Relaxed structures from a DFT study of AlMe2Cl adsorbed on fluorinated β-Ga2O3(010), with 2.9 terminal F and 8.7 bridging F per nm²

They can include metastable forms and reference structures, such as a clean host or a free molecule. Learned potentials proposed many of the starting structures, and made any amorphous part.

A slab (AlC2ClF32Ga48H6O56), relaxed in r2SCAN+rVV10 with the first 48 atoms held:
146
Lattice="11.595 0 0 -2.9132 11.8541 0 0 0 31" pbc="T T F"
F 0.421 1.846 5.002
F 6.207 1.847 5.006
F 2.45 10.017 5.001
F 8.243 10.016 5
F 1.438 5.93 5.186
F 7.235 5.929 5.186
F 4.337 5.929 5.371
F 10.134 5.93 5.371
Ga 0.072 5.023 6.224
Ga 5.868 5.022 6.224
Ga 2.802 6.839 6.224
Ga 8.6 6.838 6.224
F 1.545 0.019 6.572
F 7.342 0.02 6.572
Ga 1.179 1.976 6.566
Ga 6.975 1.976 6.567
O 1.456 3.825 6.609
F 4.438 3.794 6.647
O 7.253 3.825 6.608
F 10.237 3.793 6.646
O 1.418 8.035 6.608
O 7.216 8.034 6.609
F -1.565 8.067 6.646
F 4.232 8.066 6.645
Ga 1.692 9.885 6.566
Ga 7.489 9.884 6.566
F 1.327 11.842 6.574
F 7.125 11.844 6.573
O 0.003 5.939 7.832
O 2.871 5.923 7.832
O 5.801 5.938 7.832
O 8.669 5.922 7.832
O 2.711 2.022 7.922
O 8.508 2.022 7.923
Ga 2.882 4.02 7.894
Ga 8.68 4.019 7.893
Ga -0.009 7.841 7.893
Ga 5.79 7.84 7.894
O 0.161 9.838 7.921
O 5.959 9.839 7.92
Ga 4.268 1.071 8.055
Ga 10.066 1.071 8.054
O 0.104 1.823 8.086
O 5.9 1.823 8.087
O 2.77 10.037 8.085
O 8.567 10.038 8.085
Ga -1.396 10.79 8.053
Ga 4.402 10.79 8.053
Ga -0.034 4.84 9.309
Ga 5.761 4.851 9.327
Ga 2.906 7.015 9.318
Ga 8.713 7.01 9.322
O 4.155 3.972 9.382
O 9.953 3.966 9.37
O -1.285 7.902 9.374
O 4.518 7.886 9.376
O 1.541 3.847 9.471
O 7.331 3.844 9.47
O 1.338 8.023 9.468
O 7.136 8.006 9.467
O 4.271 0.076 9.612
O 10.064 0.06 9.587
Ga 1.348 1.861 9.56
Ga 7.127 1.853 9.568
Ga 1.532 10.017 9.566
Ga 7.33 10.002 9.558
O -1.386 11.805 9.58
O 4.408 11.798 9.586
O 0.057 5.884 10.834
Ga 2.993 4.079 10.908
Ga 8.769 4.07 10.882
O 5.857 5.849 10.882
O 2.803 5.996 10.86
O 8.605 5.984 10.86
Ga -0.106 7.799 10.889
Ga 5.703 7.767 10.886
O 2.8 2.08 10.993
O 8.586 2.08 10.983
O 0.088 9.787 10.987
O 5.888 9.771 10.979
Ga 10.165 1.084 11.126
O 0.177 1.96 11.078
O 5.966 1.959 11.096
O 2.696 9.921 11.088
O 8.51 9.896 11.07
Ga -1.486 10.781 11.115
Ga 4.316 10.772 11.124
Ga 4.366 1.064 11.194
O 10.018 4.098 12.344
Ga 0.042 4.863 12.348
O 4.159 4.16 12.433
Ga 5.825 4.827 12.423
Ga 2.828 7.024 12.377
Ga 8.617 6.987 12.396
O -1.341 7.73 12.375
O 4.468 7.752 12.358
Ga 1.474 1.906 12.549
O 1.594 3.918 12.499
O 7.408 3.905 12.544
O 1.262 7.951 12.516
O 7.08 7.966 12.507
Ga 7.232 9.945 12.545
O 1.458 0.008 12.608
Ga 7.256 1.895 12.566
Ga 1.437 9.975 12.587
O 4.383 11.847 12.615
O 7.226 11.844 12.614
O 4.34 0.021 12.729
F -0.083 2.143 13.813
O 2.898 2.13 13.839
F 5.758 2.091 13.82
O 8.691 2.104 13.846
F 0.118 5.914 13.85
F 6.029 6.005 13.825
O -0.003 9.734 13.835
F 3.01 9.663 13.774
F 8.783 9.7 13.818
Ga 8.957 3.948 13.869
Ga 2.989 4.003 13.945
F 8.645 5.912 13.889
F 2.833 5.997 13.905
Ga -0.239 7.888 13.872
Ga 5.545 7.898 13.87
O 5.826 9.734 13.867
Ga 10.071 0.903 14.222
Ga -1.396 10.93 14.201
Ga 4.441 10.928 14.223
Ga 4.273 0.962 14.383
F 4.698 4.281 15.059
F 2.995 11.744 15.109
F 8.653 11.852 15.078
H 1.054 3.946 15.172
F -0.139 11.819 15.268
F 5.824 11.848 15.266
F 9.774 4.075 15.418
F 4.812 7.672 15.45
F -0.829 7.697 15.505
C 1.926 4.134 15.81
H 1.718 5.109 16.258
Al 3.867 3.965 16.535
H 1.75 3.337 16.554
Cl 4.428 1.825 16.674
H 4.075 6.075 17.873
C 4.154 5.012 18.114
H 5.15 4.842 18.527
H 3.429 4.791 18.901

A slab (AlC2ClF32Ga48H6O56), relaxed in r2SCAN+rVV10 with the first 48 atoms held:
146
Lattice="11.595 0 0 -2.9132 11.8541 0 0 0 31" pbc="T T F"
F 0.421 1.846 5.002
F 6.207 1.847 5.006
F 2.45 10.017 5.001
F 8.243 10.016 5
F 1.438 5.93 5.186
F 7.235 5.929 5.186
F 4.337 5.929 5.371
F 10.134 5.93 5.371
Ga 0.072 5.023 6.224
Ga 5.868 5.022 6.224
Ga 2.802 6.839 6.224
Ga 8.6 6.838 6.224
F 1.545 0.019 6.572
F 7.342 0.02 6.572
Ga 1.179 1.976 6.566
Ga 6.975 1.976 6.567
O 1.456 3.825 6.609
F 4.438 3.794 6.647
O 7.253 3.825 6.608
F 10.237 3.793 6.646
O 1.418 8.035 6.608
O 7.216 8.034 6.609
F -1.565 8.067 6.646
F 4.232 8.066 6.645
Ga 1.692 9.885 6.566
Ga 7.489 9.884 6.566
F 1.327 11.842 6.574
F 7.125 11.844 6.573
O 0.003 5.939 7.832
O 2.871 5.923 7.832
O 5.801 5.938 7.832
O 8.669 5.922 7.832
O 2.711 2.022 7.922
O 8.508 2.022 7.923
Ga 2.882 4.02 7.894
Ga 8.68 4.019 7.893
Ga -0.009 7.841 7.893
Ga 5.79 7.84 7.894
O 0.161 9.838 7.921
O 5.959 9.839 7.92
Ga 4.268 1.071 8.055
Ga 10.066 1.071 8.054
O 0.104 1.823 8.086
O 5.9 1.823 8.087
O 2.77 10.037 8.085
O 8.567 10.038 8.085
Ga -1.396 10.79 8.053
Ga 4.402 10.79 8.053
Ga -0.028 4.835 9.302
Ga 5.758 4.855 9.329
Ga 2.914 7.009 9.326
Ga 8.704 7.02 9.313
O 4.156 3.973 9.38
O 9.958 3.962 9.362
O -1.287 7.903 9.372
O 4.519 7.892 9.378
O 1.538 3.838 9.469
O 7.336 3.848 9.466
O 1.338 8.01 9.466
O 7.138 8.025 9.475
O 4.271 0.054 9.585
O 10.062 0.082 9.617
Ga 1.338 1.852 9.565
Ga 7.139 1.854 9.562
Ga 1.536 10 9.559
Ga 7.327 10.023 9.572
O -1.382 11.796 9.583
O 4.407 11.801 9.584
O 0.06 5.872 10.831
Ga 2.989 4.065 10.912
Ga 8.775 4.078 10.857
O 5.862 5.876 10.869
O 2.803 5.983 10.862
O 8.612 5.994 10.855
Ga -0.107 7.78 10.88
Ga 5.696 7.797 10.899
O 2.801 2.072 10.977
O 8.593 2.084 11.012
O 0.089 9.765 10.988
O 5.886 9.792 10.996
Ga 4.372 1.074 11.128
O 0.178 1.941 11.09
O 5.972 1.964 11.077
O 2.71 9.89 11.075
O 8.487 9.946 11.099
Ga -1.479 10.78 11.126
Ga 4.31 10.781 11.125
Ga 10.166 1.066 11.206
O 10.025 4.111 12.334
Ga 0.078 4.834 12.334
O 4.192 4.129 12.401
Ga 5.816 4.872 12.412
Ga 2.827 6.972 12.404
Ga 8.607 7.028 12.372
O -1.336 7.728 12.37
O 4.451 7.736 12.371
O 1.626 3.898 12.49
O 7.392 3.933 12.498
O 1.271 7.931 12.528
O 7.057 7.966 12.519
O 7.268 0.014 12.615
Ga 1.474 1.897 12.557
Ga 7.253 1.912 12.563
Ga 1.438 9.938 12.554
Ga 7.238 9.997 12.609
O 1.433 11.838 12.616
O -1.403 11.852 12.615
O 10.123 0.056 12.768
F -0.075 2.141 13.792
O 2.894 2.104 13.85
F 5.721 2.126 13.787
Ga 8.887 4 13.777
F 0.094 5.904 13.824
F 2.986 9.701 13.804
F 8.811 9.663 13.768
O 8.642 2.191 13.92
F 2.796 5.919 13.911
F 8.582 5.914 13.867
F 5.94 5.968 13.88
Ga -0.235 7.875 13.868
Ga 5.529 7.904 13.884
O 0.029 9.718 13.86
O 5.799 9.742 13.853
Ga 3.129 3.955 13.979
Ga 4.287 0.913 14.22
Ga -1.328 10.928 14.222
Ga 4.4 10.936 14.215
Ga 10.059 1 14.436
H 1.082 3.769 14.862
F -2.73 11.749 15.1
F 2.872 11.847 15.075
F 4.293 4.055 15.298
F 9.856 4.368 15.338
F 0.073 11.838 15.265
F 5.658 11.837 15.272
F -0.855 7.623 15.487
F 4.769 7.751 15.451
C 1.244 4.063 15.904
H 1.639 5.075 15.987
H 1.913 3.354 16.394
Cl 10.339 1.778 16.638
Al -0.578 3.96 16.646
H -1.051 5.858 18.237
C -1.146 4.771 18.301
H 9.408 4.543 18.539
H -0.536 4.44 19.145

A slab (AlC2ClF32Ga48H6O56), relaxed in r2SCAN+rVV10 with the first 48 atoms held:
146
Lattice="11.595 0 0 -2.9132 11.8541 0 0 0 31" pbc="T T F"
F 0.421 1.846 5.002
F 6.207 1.847 5.006
F 2.45 10.017 5.001
F 8.243 10.016 5
F 1.438 5.93 5.186
F 7.235 5.929 5.186
F 4.337 5.929 5.371
F 10.134 5.93 5.371
Ga 0.072 5.023 6.224
Ga 5.868 5.022 6.224
Ga 2.802 6.839 6.224
Ga 8.6 6.838 6.224
F 1.545 0.019 6.572
F 7.342 0.02 6.572
Ga 1.179 1.976 6.566
Ga 6.975 1.976 6.567
O 1.456 3.825 6.609
F 4.438 3.794 6.647
O 7.253 3.825 6.608
F 10.237 3.793 6.646
O 1.418 8.035 6.608
O 7.216 8.034 6.609
F -1.565 8.067 6.646
F 4.232 8.066 6.645
Ga 1.692 9.885 6.566
Ga 7.489 9.884 6.566
F 1.327 11.842 6.574
F 7.125 11.844 6.573
O 0.003 5.939 7.832
O 2.871 5.923 7.832
O 5.801 5.938 7.832
O 8.669 5.922 7.832
O 2.711 2.022 7.922
O 8.508 2.022 7.923
Ga 2.882 4.02 7.894
Ga 8.68 4.019 7.893
Ga -0.009 7.841 7.893
Ga 5.79 7.84 7.894
O 0.161 9.838 7.921
O 5.959 9.839 7.92
Ga 4.268 1.071 8.055
Ga 10.066 1.071 8.054
O 0.104 1.823 8.086
O 5.9 1.823 8.087
O 2.77 10.037 8.085
O 8.567 10.038 8.085
Ga -1.396 10.79 8.053
Ga 4.402 10.79 8.053
Ga -0.028 4.835 9.301
Ga 5.758 4.855 9.329
Ga 2.914 7.009 9.326
Ga 8.704 7.02 9.313
O 4.156 3.973 9.38
O 9.958 3.961 9.362
O -1.288 7.903 9.372
O 4.519 7.892 9.378
O 1.538 3.838 9.468
O 7.336 3.848 9.466
O 1.338 8.01 9.466
O 7.138 8.025 9.474
O 4.271 0.054 9.585
O 10.062 0.082 9.617
Ga 1.338 1.852 9.564
Ga 7.139 1.854 9.562
Ga 1.536 9.999 9.559
Ga 7.327 10.023 9.572
O -1.382 11.796 9.583
O 4.407 11.801 9.584
O 0.06 5.871 10.831
Ga 2.989 4.065 10.911
Ga 8.775 4.077 10.856
O 5.862 5.876 10.869
O 2.803 5.983 10.862
O 8.612 5.994 10.854
Ga -0.107 7.78 10.88
Ga 5.696 7.797 10.899
O 2.802 2.072 10.977
O 8.593 2.083 11.012
O 0.089 9.765 10.987
O 5.886 9.792 10.995
Ga 4.372 1.074 11.127
O 0.178 1.941 11.089
O 5.972 1.964 11.077
O 2.71 9.89 11.075
O 8.487 9.946 11.099
Ga -1.479 10.78 11.126
Ga 4.31 10.781 11.125
Ga 10.166 1.066 11.206
O 10.026 4.111 12.333
Ga 0.078 4.834 12.334
O 4.192 4.128 12.401
Ga 5.816 4.872 12.412
Ga 2.826 6.972 12.404
Ga 8.607 7.028 12.372
O -1.337 7.728 12.37
O 4.45 7.736 12.371
O 1.626 3.897 12.489
O 7.392 3.932 12.497
O 1.271 7.931 12.527
O 7.057 7.965 12.519
O 7.268 0.014 12.615
Ga 1.475 1.897 12.556
Ga 7.252 1.912 12.563
Ga 1.438 9.938 12.553
Ga 7.238 9.997 12.609
O 1.433 11.838 12.615
O -1.403 11.852 12.615
O 10.123 0.056 12.768
F -0.076 2.14 13.791
O 2.894 2.104 13.85
F 5.721 2.126 13.787
Ga 8.888 3.999 13.776
F 0.095 5.903 13.823
F 2.986 9.701 13.803
F 8.811 9.663 13.768
O 8.643 2.19 13.92
F 2.797 5.919 13.911
F 8.582 5.913 13.867
F 5.94 5.968 13.88
Ga -0.235 7.875 13.868
Ga 5.528 7.904 13.884
O 0.029 9.718 13.86
O 5.799 9.742 13.853
Ga 3.129 3.955 13.979
Ga 4.287 0.913 14.22
Ga -1.329 10.927 14.222
Ga 4.4 10.935 14.214
Ga 10.06 0.999 14.435
H 1.083 3.773 14.857
F -2.731 11.748 15.099
F 2.872 11.847 15.075
F 4.294 4.056 15.297
F 9.859 4.367 15.337
F 0.072 11.838 15.264
F 5.658 11.837 15.271
F -0.854 7.625 15.487
F 4.767 7.751 15.45
C 1.247 4.059 15.901
H 1.643 5.071 15.99
H 1.916 3.347 16.386
Cl 10.339 1.776 16.638
Al -0.574 3.956 16.644
C -1.141 4.768 18.298
H -0.997 5.851 18.253
H 9.398 4.585 18.507
H -0.569 4.4 19.153

A slab (AlC2ClF32Ga48H6O56), relaxed in r2SCAN+rVV10 with the first 48 atoms held:
146
Lattice="11.595 0 0 -2.9132 11.8541 0 0 0 31" pbc="T T F"
F 0.421 1.846 5.002
F 6.207 1.847 5.006
F 2.45 10.017 5.001
F 8.243 10.016 5
F 1.438 5.93 5.186
F 7.235 5.929 5.186
F 4.337 5.929 5.371
F 10.134 5.93 5.371
Ga 0.072 5.023 6.224
Ga 5.868 5.022 6.224
Ga 2.802 6.839 6.224
Ga 8.6 6.838 6.224
F 1.545 0.019 6.572
F 7.342 0.02 6.572
Ga 1.179 1.976 6.566
Ga 6.975 1.976 6.567
O 1.456 3.825 6.609
F 4.438 3.794 6.647
O 7.253 3.825 6.608
F 10.237 3.793 6.646
O 1.418 8.035 6.608
O 7.216 8.034 6.609
F -1.565 8.067 6.646
F 4.232 8.066 6.645
Ga 1.692 9.885 6.566
Ga 7.489 9.884 6.566
F 1.327 11.842 6.574
F 7.125 11.844 6.573
O 0.003 5.939 7.832
O 2.871 5.923 7.832
O 5.801 5.938 7.832
O 8.669 5.922 7.832
O 2.711 2.022 7.922
O 8.508 2.022 7.923
Ga 2.882 4.02 7.894
Ga 8.68 4.019 7.893
Ga -0.009 7.841 7.893
Ga 5.79 7.84 7.894
O 0.161 9.838 7.921
O 5.959 9.839 7.92
Ga 4.268 1.071 8.055
Ga 10.066 1.071 8.054
O 0.104 1.823 8.086
O 5.9 1.823 8.087
O 2.77 10.037 8.085
O 8.567 10.038 8.085
Ga -1.396 10.79 8.053
Ga 4.402 10.79 8.053
Ga 5.77 4.838 9.306
Ga -0.042 4.851 9.32
Ga 2.908 7.022 9.315
Ga 8.715 7.012 9.322
O 4.162 3.962 9.36
O 9.955 3.966 9.372
O -1.28 7.904 9.375
O 4.515 7.897 9.378
O 1.538 3.849 9.458
O 7.332 3.833 9.47
O 1.347 8.035 9.477
O 7.135 8.006 9.465
O 10.068 0.048 9.579
O 4.261 0.09 9.627
Ga 7.132 1.842 9.573
Ga 1.346 1.852 9.554
Ga 1.535 10.032 9.579
Ga 7.33 9.995 9.557
O -1.392 11.801 9.58
O 4.417 11.787 9.594
Ga 2.974 4.081 10.844
O 0.069 5.898 10.84
O 5.857 5.857 10.846
Ga 8.78 4.056 10.895
O 2.824 6 10.862
O 8.61 5.978 10.851
Ga -0.098 7.815 10.894
Ga 5.698 7.77 10.887
O 2.791 2.083 11.012
O 8.593 2.067 10.979
O 0.092 9.796 11
O 5.888 9.761 10.996
Ga 10.159 1.069 11.118
O 5.981 1.923 11.102
O 0.163 1.966 11.056
O 8.513 9.876 11.069
O 2.682 9.979 11.116
Ga -1.487 10.778 11.117
Ga 4.365 1.068 11.226
Ga 4.325 10.789 11.157
O 4.233 4.09 12.327
Ga 5.885 4.81 12.349
O 1.589 3.961 12.441
O 10.014 4.124 12.36
Ga 0.022 4.907 12.38
Ga 2.818 7.033 12.382
Ga 8.633 6.959 12.397
O -1.334 7.719 12.378
O 4.467 7.731 12.381
Ga 1.419 1.914 12.534
O 7.447 3.901 12.499
O 7.074 7.906 12.514
O 1.271 7.966 12.532
Ga 7.244 9.929 12.545
O 1.461 0.014 12.601
Ga 7.259 1.881 12.593
Ga 1.458 10.02 12.641
O 7.241 11.835 12.603
O 4.412 11.831 12.668
O 4.309 0.091 12.823
Ga 3.053 4.007 13.726
F -0.089 2.161 13.768
F 5.764 2.16 13.78
F 5.88 5.88 13.839
F 3.005 9.701 13.77
F 8.781 9.673 13.799
O -0.001 9.753 13.848
O 8.697 2.107 13.859
O 2.739 2.225 13.921
Ga 8.96 3.946 13.916
F 2.82 5.896 13.894
F 8.596 5.902 13.903
F 0.162 5.957 13.874
Ga 5.583 7.848 13.873
Ga -0.247 7.911 13.883
O 5.882 9.682 13.877
Ga 10.107 0.924 14.206
Ga -1.429 10.922 14.199
Ga 4.567 10.898 14.284
Ga 4.131 1.046 14.464
F 11.587 0.003 15.048
F 10.058 4.084 15.284
F 4.095 4.228 15.34
F -0.301 11.837 15.322
F 6.033 11.82 15.287
F 3.421 11.568 15.444
F 4.91 7.609 15.476
F -0.954 7.739 15.471
H 5.657 1.966 16.241
Cl 7.173 4.14 16.174
C 4.628 1.565 16.301
H 3.815 2.194 16.69
Al 5.14 3.842 16.679
H 4.709 0.724 16.984
C 4.459 4.349 18.395
H 3.386 4.166 18.486
H 4.628 5.416 18.556
H 4.961 3.812 19.202

A slab (AlC2ClF32Ga48H6O56), relaxed in r2SCAN+rVV10 with the first 48 atoms held:
146
Lattice="11.595 0 0 -2.9132 11.8541 0 0 0 31" pbc="T T F"
F 0.421 1.846 5.002
F 6.207 1.847 5.006
F 2.45 10.017 5.001
F 8.243 10.016 5
F 1.438 5.93 5.186
F 7.235 5.929 5.186
F 4.337 5.929 5.371
F 10.134 5.93 5.371
Ga 0.072 5.023 6.224
Ga 5.868 5.022 6.224
Ga 2.802 6.839 6.224
Ga 8.6 6.838 6.224
F 1.545 0.019 6.572
F 7.342 0.02 6.572
Ga 1.179 1.976 6.566
Ga 6.975 1.976 6.567
O 1.456 3.825 6.609
F 4.438 3.794 6.647
O 7.253 3.825 6.608
F 10.237 3.793 6.646
O 1.418 8.035 6.608
O 7.216 8.034 6.609
F -1.565 8.067 6.646
F 4.232 8.066 6.645
Ga 1.692 9.885 6.566
Ga 7.489 9.884 6.566
F 1.327 11.842 6.574
F 7.125 11.844 6.573
O 0.003 5.939 7.832
O 2.871 5.923 7.832
O 5.801 5.938 7.832
O 8.669 5.922 7.832
O 2.711 2.022 7.922
O 8.508 2.022 7.923
Ga 2.882 4.02 7.894
Ga 8.68 4.019 7.893
Ga -0.009 7.841 7.893
Ga 5.79 7.84 7.894
O 0.161 9.838 7.921
O 5.959 9.839 7.92
Ga 4.268 1.071 8.055
Ga 10.066 1.071 8.054
O 0.104 1.823 8.086
O 5.9 1.823 8.087
O 2.77 10.037 8.085
O 8.567 10.038 8.085
Ga -1.396 10.79 8.053
Ga 4.402 10.79 8.053
Ga -0.031 4.847 9.321
Ga 5.75 4.854 9.324
Ga 2.907 7.008 9.327
Ga 8.707 7.019 9.325
O 4.154 3.954 9.374
O 9.951 3.98 9.374
O -1.271 7.884 9.392
O 4.508 7.896 9.374
Ga 7.154 1.866 9.541
O 1.534 3.829 9.476
O 7.334 3.87 9.459
O 1.333 8.015 9.473
O 7.13 8.019 9.468
Ga 1.526 9.99 9.544
O 4.261 0.043 9.571
O 10.053 0.06 9.58
Ga 1.347 1.835 9.568
Ga 7.33 10.004 9.559
O -1.397 11.776 9.616
O 4.4 11.803 9.58
Ga 2.979 4.048 10.897
Ga 8.764 4.124 10.882
O 0.072 5.84 10.877
O 5.838 5.885 10.862
O 2.822 5.967 10.856
O 8.617 6.043 10.891
Ga -0.112 7.754 10.928
Ga 5.676 7.795 10.899
O 2.792 2.041 11
O 5.971 1.97 11.043
O 8.591 2.101 10.955
O 0.05 9.798 11.006
O 5.87 9.785 10.975
Ga 4.379 1.077 11.095
Ga 10.155 1.091 11.115
O 0.205 1.891 11.098
O 2.695 9.909 11.085
O 8.48 9.914 11.094
Ga 4.304 10.788 11.123
Ga -1.524 10.808 11.211
O 10.002 4.113 12.345
O 4.23 4.059 12.358
Ga 0.074 4.774 12.384
Ga 5.837 4.867 12.39
Ga 2.801 6.98 12.387
Ga 8.637 7.072 12.432
O -1.3 7.777 12.449
O 4.409 7.796 12.372
O 1.26 7.952 12.444
Ga 7.261 1.936 12.494
O 1.65 3.855 12.518
O 7.401 3.93 12.463
O 7.031 7.964 12.534
Ga 1.344 9.959 12.46
O 4.373 0.011 12.6
O 7.255 0.028 12.598
O 10.071 0.048 12.621
Ga 1.464 1.823 12.612
Ga 7.185 9.995 12.554
O -1.449 11.764 12.807
F -0.107 2.264 13.707
O 8.599 2.16 13.841
F 5.718 2.259 13.755
F 2.811 5.873 13.845
F 8.462 5.887 13.833
O 5.759 9.769 13.826
F 8.646 9.755 13.808
O 2.874 2.04 13.927
Ga 3.143 3.917 13.877
Ga 8.911 3.999 13.856
F 0.139 5.855 13.86
F 5.819 5.947 13.87
Ga 5.513 7.911 13.877
Ga -0.175 7.791 14.013
O 0.185 9.746 14.016
F 2.807 9.869 14.095
Ga 4.406 1.006 14.164
Ga 10.023 1.054 14.206
Ga 4.576 11.091 14.261
Ga -1.548 10.858 14.514
F 6.203 0.242 15.085
F 11.329 0.285 15.153
F 1.403 7.945 15.152
F 8.789 0.054 15.318
F 3.941 4.056 15.423
F 9.732 4.096 15.394
Al 1.487 9.738 15.412
F 0.974 11.639 15.414
F 4.77 7.808 15.453
Cl -1.587 7.635 15.652
C -1.392 10.808 16.451
H -0.603 10.15 16.812
H -2.347 10.435 16.814
H -1.228 11.818 16.821
H 3.139 9.231 17.219
C 2.18 9.759 17.211
H 2.324 10.755 17.628
H 1.53 9.197 17.887

A slab (AlC2ClF32Ga48H6O56), relaxed in r2SCAN+rVV10 with the first 48 atoms held:
146
Lattice="11.595 0 0 -2.9132 11.8541 0 0 0 31" pbc="T T F"
F 0.421 1.846 5.002
F 6.207 1.847 5.006
F 2.45 10.017 5.001
F 8.243 10.016 5
F 1.438 5.93 5.186
F 7.235 5.929 5.186
F 4.337 5.929 5.371
F 10.134 5.93 5.371
Ga 0.072 5.023 6.224
Ga 5.868 5.022 6.224
Ga 2.802 6.839 6.224
Ga 8.6 6.838 6.224
F 1.545 0.019 6.572
F 7.342 0.02 6.572
Ga 1.179 1.976 6.566
Ga 6.975 1.976 6.567
O 1.456 3.825 6.609
F 4.438 3.794 6.647
O 7.253 3.825 6.608
F 10.237 3.793 6.646
O 1.418 8.035 6.608
O 7.216 8.034 6.609
F -1.565 8.067 6.646
F 4.232 8.066 6.645
Ga 1.692 9.885 6.566
Ga 7.489 9.884 6.566
F 1.327 11.842 6.574
F 7.125 11.844 6.573
O 0.003 5.939 7.832
O 2.871 5.923 7.832
O 5.801 5.938 7.832
O 8.669 5.922 7.832
O 2.711 2.022 7.922
O 8.508 2.022 7.923
Ga 2.882 4.02 7.894
Ga 8.68 4.019 7.893
Ga -0.009 7.841 7.893
Ga 5.79 7.84 7.894
O 0.161 9.838 7.921
O 5.959 9.839 7.92
Ga 4.268 1.071 8.055
Ga 10.066 1.071 8.054
O 0.104 1.823 8.086
O 5.9 1.823 8.087
O 2.77 10.037 8.085
O 8.567 10.038 8.085
Ga -1.396 10.79 8.053
Ga 4.402 10.79 8.053
Ga -0.043 4.849 9.318
Ga 5.753 4.851 9.325
Ga 2.916 7.01 9.334
Ga 8.71 7.002 9.332
O 4.146 3.972 9.383
O 9.952 3.953 9.379
O -1.28 7.886 9.381
O 4.526 7.886 9.393
O 7.325 3.846 9.474
O 1.535 3.854 9.47
O 1.338 8.01 9.469
O 7.136 8.008 9.465
Ga 7.329 9.987 9.532
O 10.047 0.044 9.554
O 4.26 0.055 9.582
Ga 1.36 1.854 9.553
Ga 7.13 1.853 9.567
Ga 1.528 10 9.563
O -1.392 11.792 9.6
O 4.4 11.796 9.594
Ga 2.967 4.094 10.904
Ga 8.765 4.061 10.896
O 0.043 5.865 10.864
O 5.871 5.859 10.871
O 2.846 6.022 10.898
O 8.637 5.979 10.882
Ga -0.094 7.786 10.9
Ga 5.697 7.77 10.927
Ga 10.149 1.118 11.036
O 2.783 2.069 10.977
O 8.561 2.078 10.985
O 0.086 9.776 10.999
O 5.856 9.796 10.982
O 8.498 9.916 11.043
Ga 4.345 1.06 11.136
O 0.187 1.934 11.079
O 5.961 1.917 11.089
O 2.7 9.905 11.079
Ga -1.485 10.783 11.163
Ga 4.286 10.808 11.162
O 10.023 3.996 12.373
O 4.226 4.113 12.366
Ga 0.04 4.815 12.367
Ga 5.858 4.857 12.407
Ga 2.912 7.048 12.44
Ga 8.637 7.038 12.395
O -1.323 7.791 12.396
O 7.071 7.968 12.43
Ga 7.162 9.994 12.432
O 10.096 0.054 12.521
Ga 1.467 1.853 12.543
O 1.605 3.893 12.479
O 7.398 3.874 12.54
O 4.551 7.789 12.476
O 1.307 7.931 12.519
O 4.246 0.012 12.635
Ga 7.162 1.845 12.602
Ga 1.461 9.968 12.573
O -1.496 11.78 12.731
O 4.366 11.797 12.71
F 8.622 9.821 13.742
F 5.673 2.067 13.82
O 2.817 2.167 13.82
F 8.63 5.892 13.831
F 2.999 9.791 13.787
F -0.021 2.06 13.898
O 8.544 2.081 13.946
Ga 3.125 3.991 13.87
Ga 8.884 3.964 13.87
F 0.086 5.876 13.853
F 2.731 5.895 13.865
F 5.964 5.915 13.898
Ga -0.163 7.83 13.882
O 0.135 9.683 13.91
Ga 10.022 1.073 14.032
Ga 5.743 7.885 14.034
O 6.073 9.843 14.042
Ga 4.083 0.943 14.272
Ga -1.253 10.767 14.341
Ga 4.429 10.884 14.408
F 7.449 8.015 15.067
F 2.502 0.192 15.305
F 7.629 11.73 15.274
F 5.046 0.008 15.383
F 9.723 4.022 15.398
F 3.933 4.092 15.414
F -0.963 7.659 15.42
Al 7.629 9.75 15.533
Cl 4.343 7.828 15.688
F -2.174 10.133 15.846
H 7.172 0.923 16.049
C 4.633 11.76 16.119
H 5.66 11.744 16.466
H 4.015 11.208 16.824
C 6.986 9.732 17.354
H 5.927 9.504 17.467
H 7.534 8.934 17.864
H 7.198 10.659 17.891

The free adsorbate (AlC2ClH6), relaxed in r2SCAN+rVV10:
10
AlC2ClH6
Al 0.333 -0.482 -0.159
C 1.13 0.738 1.118
H 2.044 0.346 1.566
H 0.433 0.982 1.925
H 1.381 1.688 0.636
C -1.421 -0.292 -0.958
H -1.901 0.657 -0.712
H -2.086 -1.094 -0.623
H -1.372 -0.375 -2.047
Cl 1.46 -2.167 -0.746
